Relaxed structures: Cr3B2

One point defect at a time was put into Cr3B2: B vacancy; Cr-on-B antisite; H interstitial. The perfect cell has 30 atoms. Its lattice was held, and the atoms relaxed.

Cr3B2 (P4/mbm), relaxed in r2SCAN:
{"group": "P4/mbm", "cell": {"a": 5.537, "c": 2.868}, "sites": [["B", "4g", 0.1153, 0.3847, 0], ["Cr", "2a", 0, 0, 0], ["Cr", "4h", 0.1758, 0.6758, 0.5]]}

A neutral B vacancy in Cr3B2 (P4/mbm), 30-atom cell, relaxed in r2SCAN (doubtful: the result may have an error that comes from the set-up or the analysis):
{"group": "Amm2", "cell": {"a": 8.603, "b": 7.83, "c": 7.83}, "sites": [["B", "2a", 0, 0, 0.1129], ["B", "4c", 0.3275, 0, 0.8845], ["B", "4c", 0.3331, 0, 0.1147], ["B", "4d", 0, 0.1158, 0.5007], ["B", "8f", 0.3324, 0.1151, 0.5009], ["Cr", "2b", 0.5, 0, 0.3232], ["Cr", "2b", 0.5, 0, 0.6777], ["Cr", "4c", 0.1661, 0, 0.3222], ["Cr", "4c", 0.1669, 0, 0.6734], ["Cr", "4d", 0, 0.2476, 0.7509], ["Cr", "4e", 0.5, 0.1761, 0.9994], ["Cr", "8f", 0.166, 0.1774, 0.0012], ["Cr", "8f", 0.332, 0.2498, 0.2505]]}

A neutral B vacancy in Cr3B2 (P4/mbm), 30-atom cell, relaxed in PBEsol (doubtful: the result may have an error that comes from the set-up or the analysis):
{"group": "Amm2", "cell": {"a": 8.551, "b": 7.811, "c": 7.811}, "sites": [["B", "2a", 0, 0, 0.1141], ["B", "4c", 0.3281, 0, 0.8837], ["B", "4c", 0.333, 0, 0.1154], ["B", "4d", 0, 0.1166, 0.5009], ["B", "8f", 0.3323, 0.1159, 0.501], ["Cr", "2b", 0.5, 0, 0.3243], ["Cr", "2b", 0.5, 0, 0.6769], ["Cr", "4c", 0.166, 0, 0.323], ["Cr", "4c", 0.1661, 0, 0.6738], ["Cr", "4d", 0, 0.2484, 0.7507], ["Cr", "4e", 0.5, 0.1754, 0.9994], ["Cr", "8f", 0.1655, 0.1758, 0.0002], ["Cr", "8f", 0.3318, 0.2499, 0.2504]]}

A neutral Cr-on-B antisite in Cr3B2 (P4/mbm), 30-atom cell, relaxed in r2SCAN (doubtful: the result may have an error that comes from the set-up or the analysis):
{"group": "Amm2", "cell": {"a": 8.603, "b": 7.83, "c": 7.83}, "sites": [["B", "2a", 0, 0, 0.1263], ["B", "4c", 0.3295, 0, 0.8861], ["B", "4c", 0.3332, 0, 0.1166], ["B", "4d", 0, 0.1159, 0.4999], ["B", "8f", 0.3394, 0.116, 0.4969], ["Cr", "2a", 0, 0, 0.8627], ["Cr", "2b", 0.5, 0, 0.3209], ["Cr", "2b", 0.5, 0, 0.6804], ["Cr", "4c", 0.1693, 0, 0.3261], ["Cr", "4c", 0.1786, 0, 0.6623], ["Cr", "4d", 0, 0.2433, 0.248], ["Cr", "4e", 0.5, 0.1749, 0.0006], ["Cr", "8f", 0.1717, 0.1811, 0.01], ["Cr", "8f", 0.3365, 0.2475, 0.7508]]}

A neutral Cr-on-B antisite in Cr3B2 (P4/mbm), 30-atom cell, relaxed in PBEsol (doubtful: the result may have an error that comes from the set-up or the analysis):
{"group": "Amm2", "cell": {"a": 8.551, "b": 7.811, "c": 7.811}, "sites": [["B", "2a", 0, 0, 0.1262], ["B", "4c", 0.3293, 0, 0.8854], ["B", "4c", 0.3331, 0, 0.1172], ["B", "4d", 0, 0.1163, 0.4999], ["B", "8f", 0.3395, 0.1167, 0.4968], ["Cr", "2a", 0, 0, 0.863], ["Cr", "2b", 0.5, 0, 0.3217], ["Cr", "2b", 0.5, 0, 0.6796], ["Cr", "4c", 0.1692, 0, 0.3264], ["Cr", "4c", 0.1786, 0, 0.6613], ["Cr", "4d", 0, 0.2432, 0.2483], ["Cr", "4e", 0.5, 0.1737, 0.0011], ["Cr", "8f", 0.1716, 0.181, 0.0099], ["Cr", "8f", 0.3365, 0.2474, 0.7509]]}

A neutral H interstitial in Cr3B2 (P4/mbm), 30-atom cell, relaxed in r2SCAN:
31
Lattice="5.537 0 0 0 5.537 0 0 0 8.6033" pbc="T T T"
Cr 5.53 0.018 0.013
Cr 1.789 0.998 1.434
Cr 4.549 1.808 1.434
H 2.707 2.976 1.434
Cr 0.98 3.756 1.434
Cr 3.736 4.57 1.434
Cr 5.53 0.018 2.855
B 3.4 0.655 2.873
B 0.631 2.148 2.876
B 4.897 3.424 2.876
B 2.123 4.924 2.881
Cr 2.765 2.781 3.074
Cr 1.783 0.975 4.311
Cr 4.574 1.803 4.311
Cr 0.954 3.766 4.31
Cr 3.745 4.594 4.31
Cr 5.532 0.016 5.736
B 3.398 0.663 5.736
B 0.642 2.151 5.736
Cr 2.764 2.786 5.736
B 4.886 3.419 5.736
B 2.129 4.907 5.736
Cr 1.783 0.975 7.16
Cr 4.574 1.803 7.161
Cr 0.954 3.766 7.161
Cr 3.745 4.594 7.161
Cr 2.765 2.781 8.397
B 3.4 0.655 8.598
B 0.631 2.148 8.595
B 4.897 3.424 8.596
B 2.123 4.924 8.59

A neutral H interstitial in Cr3B2 (P4/mbm), 30-atom cell, relaxed in PBEsol:
31
Lattice="5.5233 0 0 0 5.5233 0 0 0 8.5512" pbc="T T T"
Cr 5.517 0.019 0.013
Cr 1.794 1.003 1.425
Cr 4.532 1.815 1.425
H 2.713 2.926 1.425
Cr 0.981 3.74 1.425
Cr 3.718 4.555 1.425
Cr 5.517 0.019 2.837
B 3.396 0.658 2.857
B 0.632 2.139 2.859
B 4.88 3.421 2.858
B 2.114 4.907 2.862
Cr 2.757 2.776 3.069
Cr 1.782 0.965 4.286
Cr 4.571 1.805 4.286
Cr 0.942 3.754 4.285
Cr 3.731 4.594 4.285
Cr 5.518 0.018 5.701
B 3.393 0.668 5.701
B 0.645 2.143 5.701
Cr 2.757 2.78 5.701
B 4.868 3.416 5.701
B 2.12 4.891 5.701
Cr 1.782 0.965 7.116
Cr 4.571 1.805 7.116
Cr 0.942 3.754 7.117
Cr 3.731 4.594 7.117
Cr 2.757 2.776 8.332
B 3.396 0.658 8.545
B 0.632 2.139 8.543
B 4.88 3.421 8.543
B 2.114 4.907 8.54
